Relaxed structures: Hf2CoNi6

Films of Hf2CoNi6 with (001) faces were cut to different thicknesses. Each has the bulk's composition, and bare surfaces. Indices refer to the conventional cell of the ordered crystal (C2/m). The in-plane lattice was held at the bulk's, and all atoms relaxed.

Hf2CoNi6 (C2/m), spin-polarized, relaxed in PBEsol:
{"group": "C2/m", "cell": {"a": 4.608, "b": 8.067, "c": 6.166, "beta": 105.58}, "sites": [["Co", "2a", 0, 0, 0], ["Hf", "4i", 0.1028, 0.5, 0.2698], ["Ni", "4e", 0.25, 0.25, 0], ["Ni", "8j", 0.124, 0.1642, 0.3439]]}

The (001) surface of Hf2CoNi6 (C2/m), 5.9 Å film, spin-polarized, relaxed in r2SCAN:
9
Lattice="4.655 -0.0147 0 -2.3032 4.0319 0 0 0 17.0846" pbc="T T F"
Ni 2.025 1.909 6.516
Ni -0.321 3.242 6.516
Hf -0.324 0.567 6.947
Ni 2.004 0.559 8.542
Co -1.475 2.583 8.542
Ni 0.852 2.575 8.542
Hf -0.324 0.567 10.137
Ni 2.025 1.909 10.569
Ni -0.321 3.242 10.569

The (001) surface of Hf2CoNi6 (C2/m), 5.9 Å film, spin-polarized, relaxed in PBEsol:
9
Lattice="4.6451 0 0 -2.2857 4.0013 0 0 0 17.0846" pbc="T T F"
Ni 2.031 1.906 6.537
Ni -0.314 3.22 6.537
Hf -0.321 0.563 6.977
Ni 2.001 0.563 8.542
Co -1.464 2.563 8.542
Ni 0.858 2.563 8.542
Hf -0.321 0.563 10.108
Ni 2.031 1.906 10.547
Ni -0.314 3.22 10.547

The (001) surface of Hf2CoNi6 (C2/m), 11.9 Å film, spin-polarized, relaxed in r2SCAN:
18
Lattice="4.655 -0.0147 0 -2.3032 4.0319 0 0 0 23.0238" pbc="T T F"
Ni 2.021 1.904 6.485
Ni -0.315 3.243 6.485
Hf -0.325 0.569 6.915
Ni 1.999 0.56 8.498
Co -1.473 2.579 8.492
Ni 0.854 2.579 8.498
Hf -0.337 0.59 10.154
Ni 2.021 1.899 10.578
Ni -0.311 3.241 10.578
Ni 2.843 0.461 12.445
Ni 0.511 1.803 12.445
Hf -1.786 3.127 12.87
Co -0.65 1.137 14.532
Ni 1.678 1.122 14.526
Ni 0.533 3.142 14.526
Hf -1.798 3.148 16.109
Ni 2.847 0.458 16.539
Ni 0.511 1.798 16.539

The (001) surface of Hf2CoNi6 (C2/m), 11.9 Å film, spin-polarized, relaxed in PBEsol:
18
Lattice="4.6451 0 0 -2.2857 4.0013 0 0 0 23.0238" pbc="T T F"
Ni 2.026 1.901 6.535
Ni -0.307 3.222 6.535
Hf -0.323 0.566 6.98
Ni 1.969 0.565 8.537
Co -1.451 2.54 8.514
Ni 0.873 2.592 8.537
Hf -0.339 0.594 10.159
Ni 2.03 1.911 10.581
Ni -0.318 3.223 10.581
Ni 2.856 0.465 12.443
Ni 0.508 1.777 12.443
Hf -1.768 3.094 12.865
Co -0.656 1.149 14.51
Ni 1.665 1.096 14.487
Ni 0.569 3.123 14.487
Hf -1.783 3.122 16.044
Ni 2.846 0.466 16.488
Ni 0.512 1.787 16.488

The (001) surface of Hf2CoNi6 (C2/m), 17.8 Å film, spin-polarized, relaxed in r2SCAN:
27
Lattice="4.655 -0.0147 0 -2.3032 4.0319 0 0 0 28.9629" pbc="T T F"
Ni 2.021 1.908 6.451
Ni -0.318 3.245 6.451
Hf -0.325 0.569 6.883
Ni 1.998 0.56 8.466
Co -1.473 2.579 8.456
Ni 0.854 2.581 8.466
Hf -0.339 0.593 10.124
Ni 2.023 1.904 10.544
Ni -0.316 3.242 10.544
Ni 2.843 0.463 12.412
Ni 0.508 1.803 12.412
Hf -1.788 3.13 12.851
Co -0.648 1.134 14.481
Ni 1.68 1.126 14.481
Ni 0.528 3.142 14.481
Hf -1.811 3.17 16.112
Ni 2.852 0.449 16.551
Ni 0.516 1.789 16.551
Ni 1.336 0.348 18.419
Ni 1.373 3.043 18.419
Hf -0.957 1.675 18.839
Ni 1.362 1.693 20.496
Co -2.125 3.72 20.507
Ni 0.202 3.704 20.496
Hf -0.97 1.698 22.08
Ni 1.339 0.345 22.512
Ni 1.374 3.039 22.512

The (001) surface of Hf2CoNi6 (C2/m), 17.8 Å film, spin-polarized, relaxed in PBEsol:
27
Lattice="4.6451 0 0 -2.2857 4.0013 0 0 0 28.9629" pbc="T T F"
Ni 2.027 1.897 6.538
Ni -0.304 3.219 6.538
Hf -0.323 0.565 6.98
Ni 1.96 0.562 8.541
Co -1.445 2.529 8.513
Ni 0.879 2.598 8.541
Hf -0.339 0.594 10.159
Ni 2.032 1.914 10.581
Ni -0.321 3.223 10.581
Ni 2.849 0.468 12.44
Ni 0.509 1.785 12.44
Hf -1.773 3.103 12.879
Co -0.643 1.125 14.481
Ni 1.68 1.125 14.481
Ni 0.537 3.126 14.481
Hf -1.798 3.148 16.084
Ni 2.851 0.465 16.523
Ni 0.51 1.782 16.523
Ni 1.328 0.336 18.382
Ni 1.395 3.028 18.382
Hf -0.946 1.656 18.804
Ni 1.4 1.688 20.422
Co -2.126 3.722 20.45
Ni 0.195 3.653 20.422
Hf -0.963 1.685 21.983
Ni 1.333 0.353 22.425
Ni 1.378 3.032 22.425
